Relaxed surfaces of La2GaO2Cl (Cmcm)

Miller indices refer to the conventional cell with roughly a = 4.1 Å, b = 27.4 Å, c = 4.1 Å. A slab's termination, or an adsorbate's site, needn't be the most stable one. Unless it was free, the lattice is the bulk crystal's, which may come from another functional.

A (010) slab (2 Cl, 2 Ga, 4 La and 4 O atoms), relaxed in r2SCAN+rVV10:
12
Lattice="4.062 0 0 0 4.2077 0 0 0 28.0959" pbc="T T F"
Cl 0 3.156 7.757
La 2.031 1.052 9.15
O 2.031 3.156 10.321
O 0 1.052 10.373
La 0 3.156 11.524
Ga 2.031 1.052 13.519
Ga 2.031 3.156 14.577
La 0 1.052 16.572
O 0 3.156 17.723
O 2.031 1.052 17.775
La 2.031 3.156 18.946
Cl 0 1.052 20.339

A (1 15 2) slab (16 Cl, 16 Ga, 32 La and 32 O atoms), relaxed in r2SCAN+rVV10 with the first 36 atoms held:
96
Lattice="9.1491 0 0 -0.3951 19.9828 0 0 0 26.2021" pbc="T T F"
La 5.763 8.08 11.211
O 2.86 16.051 11.189
Ga 8.665 0.275 11.395
La 4.927 4.42 11.541
Cl 2.991 9.68 11.474
O 6.73 5.936 11.722
O 5.631 15.357 11.816
La 7.434 16.873 11.997
Ga 4.091 1.035 12.143
Cl 0.22 11.613 12.064
O 0.352 5.241 12.349
La 6.598 13.213 12.328
La 2.156 6.77 12.543
O 8.402 14.742 12.521
Ga 4.663 18.948 12.727
Cl 8.534 8.37 12.806
La 1.32 3.11 12.873
O 3.123 4.626 13.054
O 2.024 14.047 13.148
La 3.827 15.563 13.329
Cl 5.763 10.303 13.396
Ga 0.089 19.708 13.475
O 5.894 3.931 13.681
La 2.991 11.903 13.66
La 7.698 5.46 13.875
O 4.795 13.432 13.853
Cl 4.927 7.06 14.138
Ga 1.056 17.638 14.059
La 6.862 1.8 14.205
O 8.665 3.316 14.386
O 7.566 12.737 14.48
Cl 2.156 8.993 14.728
La 0.22 14.253 14.661
Ga 5.631 18.398 14.807
O 2.287 2.621 15.013
La 8.534 10.593 14.992
O 7.405 19.223 7.897
Cl 1.936 15.421 8.149
Ga 4.11 3.785 8.248
La 0.224 0.742 8.309
O 2.016 9.043 8.457
La 8.455 17.171 8.457
O 0.865 18.86 8.691
Ga 6.149 2.642 8.835
La 3.682 10.459 8.811
La 2.997 6.96 8.924
Cl 1.139 12 8.866
O 4.651 8.535 9.116
Cl 7.345 14.327 9.157
Ga 1.86 3.669 9.268
O 3.887 17.948 9.291
La 5.566 19.409 9.377
La 4.652 15.851 9.707
O 7.672 7.811 9.799
O 6.553 17.325 9.838
Ga 3.445 1.818 9.897
La 0.176 9.312 9.934
Cl 6.576 10.889 10.102
La 8.506 5.699 10.248
O 1.214 7.177 10.402
O 0.144 16.688 10.53
La 2.016 18.228 10.632
Cl 3.888 12.918 10.653
Ga 7.591 2.348 10.782
La 1.066 14.518 10.947
O 3.952 6.543 11.006
O 1.195 12.13 15.196
La 4.082 4.155 15.255
Ga 6.705 16.325 15.42
Cl 1.259 5.754 15.55
La 3.131 0.445 15.57
O 5.003 1.985 15.672
O 3.933 11.496 15.8
La 5.79 12.974 15.954
Cl 7.72 7.784 16.1
La 4.971 9.361 16.269
Ga 1.702 16.855 16.305
O 7.743 1.348 16.364
O 6.624 10.862 16.404
La 0.495 2.822 16.495
La 8.335 19.246 16.825
O 1.26 0.725 16.911
Ga 3.287 15.004 16.934
Cl 6.951 4.346 17.045
O 0.496 10.138 17.086
Cl 4.008 6.673 17.336
La 2.15 11.713 17.279
La 1.465 8.214 17.391
Ga 8.147 16.031 17.367
O 3.887 19.795 17.511
La 5.841 1.502 17.745
O 3.131 9.63 17.745
La 4.923 17.931 17.893
Ga 1.037 14.888 17.954
Cl 3.211 3.252 18.053
O 6.496 19.432 18.305
